Relaxed surfaces of CuMgS2 (R3m)

Miller indices refer to the conventional cell with roughly a = 3.8 Å, c = 19.0 Å. A slab's termination, or an adsorbate's site, needn't be the most stable one. Unless it was free, the lattice is the bulk crystal's, which may come from another functional.

A (01-12) slab (5 Cu, 5 Mg and 10 S atoms), relaxed in r2SCAN with the first 4 atoms held:
20
Lattice="3.818 0 0 0 6.6945 0 0 0 27.6369" pbc="T T F"
S 0 4.353 13.404
S 1.909 1.209 13.475
Cu 1.909 3.381 14.233
Mg 0 6.686 14.218
S 1.909 4.273 6.759
Mg 0 3.161 7.543
S 0 0.625 8.121
Cu 1.909 6.018 8.134
S 0 1.964 9.825
S 1.909 5.334 10.375
Mg 1.909 0.978 11.097
Cu 0 4.874 11.307
S 1.909 3.36 16.499
S 0 0.141 16.627
Cu 0 2.385 17.263
Mg 1.909 5.639 17.388
S 0 2.189 19.588
Cu 1.909 1.191 19.842
S 1.909 5.694 19.934
Mg 0 4.414 20.146

A (01-12) slab (10 Cu, 10 Mg and 20 S atoms), relaxed in r2SCAN with the first 16 atoms held:
40
Lattice="6.6945 0 0 0 7.6359 0 0 0 30.0014" pbc="T T F"
S 4.353 0 13.404
S 4.353 3.818 13.404
S 1.209 1.909 13.475
S 1.209 5.727 13.475
Mg 6.686 0 14.218
Cu 3.381 1.909 14.233
Mg 6.686 3.818 14.218
Cu 3.381 5.727 14.233
S 3.264 1.909 16.526
S 3.264 5.727 16.526
S 0.12 0 16.597
S 0.12 3.818 16.597
Mg 5.598 1.909 17.34
Mg 5.598 5.727 17.34
Cu 2.293 0 17.355
Cu 2.293 3.818 17.355
S 4.336 4.593 7.012
S 0.752 6.883 7.052
Cu 5.819 5.869 8.016
Mg 2.553 5.719 8.152
Cu 0.308 0.347 8.839
Mg 4.581 3.365 9.018
S 2.256 3.882 9.983
S 2.375 7.572 9.998
S 5.721 1.582 10.153
S 5.491 5.581 10.271
Mg 1.273 1.913 11.08
Mg 1.111 5.765 11.113
Cu 4.493 7.501 11.165
Cu 3.924 4.463 11.407
S 2.083 3.68 19.647
S 2.37 7.618 19.679
S 5.66 1.942 19.757
Cu 1.247 5.737 19.804
S 5.695 5.758 19.8
Mg 4.383 3.851 20.069
Cu 1.152 1.742 20.41
Mg 4.621 0.049 20.71
S 0.976 0.884 22.42
S 5.962 7.614 22.864

A (0001) slab (2 Cu, 2 Mg and 4 S atoms), relaxed in r2SCAN with the first 4 atoms held:
8
Lattice="3.818 0 0 -1.909 3.3065 0 0 0 24.6618" pbc="T T F"
Mg 1.909 1.102 10.276
S 0 2.204 11.181
Cu 0 2.204 13.481
S 0 0 14.125
Cu 0 0 7.688
S 1.909 1.102 7.774
Mg 0 0 16.674
S 1.909 1.102 17.483

A (01-18) slab (7 Cu, 7 Mg and 14 S atoms), relaxed in r2SCAN with the first 12 atoms held:
28
Lattice="3.818 0 0 0 10.849 0 0 0 26.0544" pbc="T T F"
S 0 9.504 11.013
Mg 1.909 2.782 11.095
Cu 1.909 8.233 11.132
S 0 4.205 11.188
S 1.909 6.817 12.94
Mg 0 0.095 13.022
S 1.909 1.518 13.115
Cu 0 5.546 13.058
S 0 4.13 14.866
Mg 1.909 8.257 14.948
Cu 1.909 2.858 14.985
S 0 9.68 15.041
S 0 9.951 7.018
S 0 3.722 7.337
Mg 1.909 8.759 7.659
Cu 1.909 2.833 7.801
Mg 0 5.448 9.109
Cu 0 10.777 9.127
S 1.909 1.189 9.221
S 1.909 6.919 9.156
S 1.909 1.407 16.706
Cu 0 0.171 16.911
S 1.909 6.941 16.992
Mg 0 5.44 17.072
Cu 1.909 8.751 18.264
Mg 1.909 2.918 18.576
S 0 9.713 18.694
S 0 4.133 19.091

A (01-15) slab (6 Cu, 6 Mg and 12 S atoms), relaxed in r2SCAN with the first 8 atoms held:
24
Lattice="3.818 0 0 1.909 8.3861 0 0 0 28.4057" pbc="T T F"
S 3.818 0.867 12.145
Cu 3.818 8.043 12.552
S 1.909 4.136 13.533
Mg 3.818 2.73 13.769
S 3.818 7.081 14.637
Cu 1.909 5.871 15.044
S 3.818 1.964 16.025
Mg 1.909 0.557 16.261
S 3.818 4.993 7.458
Cu 1.909 4.255 8.114
S 3.818 0.232 8.343
Mg 3.818 7.198 8.642
S 1.909 2.962 9.855
Cu 3.818 1.673 10.019
S 3.818 6.403 10.966
Mg 1.909 5.001 11.308
S 1.909 5.009 17.141
Cu 3.818 3.803 17.466
S 3.818 8.084 18.532
Mg 1.909 6.707 19.002
Cu 1.909 1.732 19.351
S 3.818 2.818 19.55
Mg 3.818 4.682 21.045
S 1.909 5.965 21.308

A (1 0 -1 10) slab (14 Cu, 14 Mg and 28 S atoms), relaxed in r2SCAN with the first 24 atoms held:
56
Lattice="7.6359 0 0 0 12.7056 0 0 0 24.7279" pbc="T T F"
Cu 0 5.712 10.45
Cu 3.818 5.712 10.45
Mg 1.909 12.042 10.489
Mg 5.727 12.042 10.489
S 1.909 1.699 10.801
S 5.727 1.699 10.801
S 0 7.944 10.988
S 3.818 7.944 10.988
Mg 0 2.205 12.134
Mg 3.818 2.205 12.134
Cu 1.909 8.58 12.095
Cu 5.727 8.58 12.095
S 0 4.567 12.446
S 3.818 4.567 12.446
S 1.909 10.812 12.633
S 5.727 10.812 12.633
Cu 0 11.448 13.74
Cu 3.818 11.448 13.74
Mg 1.909 5.073 13.779
Mg 5.727 5.073 13.779
S 1.909 7.435 14.091
S 5.727 7.435 14.091
S 0 0.975 14.278
S 3.818 0.975 14.278
S 1.908 8.089 7.525
S 5.726 8.089 7.526
S -0.001 2.844 7.552
S 3.817 2.845 7.554
Mg 3.817 6.417 7.952
Mg 7.635 6.418 7.953
Cu 0 0.858 8.262
Cu 3.817 0.861 8.269
Cu 1.908 2.896 8.772
Cu 5.726 2.894 8.772
Mg 3.817 9.173 8.751
Mg 7.635 9.173 8.752
S 0 11.543 9.064
S 3.818 11.543 9.064
S 1.909 5.118 9.234
S 5.726 5.118 9.231
Cu 5.749 1.77 15.235
Cu 1.888 1.803 15.329
Mg 7.595 7.962 15.435
Mg 3.867 8.15 15.394
S 0.027 10.311 15.883
S 5.621 3.831 15.951
S 1.871 3.969 16.008
S 3.84 10.532 16.005
Mg 1.835 11.795 15.999
Mg 5.856 11.777 16.119
Cu 7.554 4.744 16.617
Cu 3.765 4.887 16.589
S 1.07 1.001 17.434
S 4.658 6.723 17.411
S 6.671 1.013 17.484
S 6.752 6.638 17.462

A (10-14) slab (24 Cu, 24 Mg and 48 S atoms), relaxed in r2SCAN with the first 40 atoms held:
96
Lattice="7.7067 0 0 0 15.2719 0 0 0 30.6178" pbc="T T F"
Cu 3.742 0 12.584
Mg 7.559 0 12.61
Cu 3.742 3.818 12.584
Mg 7.559 3.818 12.61
Cu 3.742 7.636 12.584
Mg 7.559 7.636 12.61
Cu 3.742 11.454 12.584
Mg 7.559 11.454 12.61
S 1.855 0 13.9
S 1.855 3.818 13.9
S 1.855 7.636 13.9
S 1.855 11.454 13.9
S 5.531 0 14.024
S 5.531 3.818 14.024
S 5.531 7.636 14.024
S 5.531 11.454 14.024
Mg 1.743 1.909 15.322
Cu 5.633 1.909 15.296
Mg 1.743 5.727 15.322
Cu 5.633 5.727 15.296
Mg 1.743 9.545 15.322
Cu 5.633 9.545 15.296
Mg 1.743 13.363 15.322
Cu 5.633 13.363 15.296
S 3.746 1.909 16.612
S 3.746 5.727 16.612
S 3.746 9.545 16.612
S 3.746 13.363 16.612
S 7.423 1.909 16.736
S 7.423 5.727 16.736
S 7.423 9.545 16.736
S 7.423 13.363 16.736
Mg 3.635 0 18.034
Cu 7.525 0 18.008
Mg 3.635 3.818 18.034
Cu 7.525 3.818 18.008
Mg 3.635 7.636 18.034
Cu 7.525 7.636 18.008
Mg 3.635 11.454 18.034
Cu 7.525 11.454 18.008
Mg 3.665 6.107 7.894
Mg 3.665 13.743 7.894
S 5.677 7.349 8.308
S 5.677 14.985 8.308
S 4.646 3.78 8.352
S 4.646 11.415 8.352
S 2.027 0.05 8.588
S 2.027 7.686 8.588
S 2.525 3.858 8.701
S 2.525 11.494 8.701
Cu 0.025 6.995 9.015
Cu 0.025 14.631 9.015
Mg 5.455 1.693 9.755
Mg 5.455 9.328 9.755
Cu 1.95 1.916 9.932
Cu 1.95 9.552 9.932
Mg 5.603 5.479 10.003
Cu 2.038 5.755 10
Mg 5.603 13.115 10.003
Cu 2.038 13.391 10
S 7.553 1.94 10.987
S 7.553 9.576 10.987
S 0.001 5.713 11.076
S 0.001 13.349 11.076
S 3.673 1.893 11.388
S 3.729 5.742 11.45
S 3.673 9.529 11.388
S 3.729 13.378 11.45
S 1.581 3.816 19.426
S 5.635 3.818 19.359
S 1.574 7.634 19.377
S 1.581 11.452 19.426
S 5.635 11.454 19.359
S 1.574 15.27 19.377
S 5.648 0 19.586
S 5.648 7.636 19.586
Cu 2.179 1.882 20.338
Cu 2.179 5.749 20.338
Cu 2.179 9.518 20.338
Cu 2.179 13.385 20.338
Mg 5.608 2.029 20.938
Mg 5.609 5.607 20.938
Mg 5.608 9.665 20.938
Mg 5.609 13.243 20.938
Cu 2.941 7.634 21.679
Cu 2.941 15.27 21.679
S 3.413 2.041 22.19
Mg 1.661 3.816 22.25
S 3.414 5.591 22.19
S 3.413 9.677 22.19
Mg 1.661 11.452 22.25
S 3.414 13.227 22.19
S 7.201 2.751 22.717
S 7.203 4.883 22.715
S 7.201 10.387 22.717
S 7.203 12.519 22.715
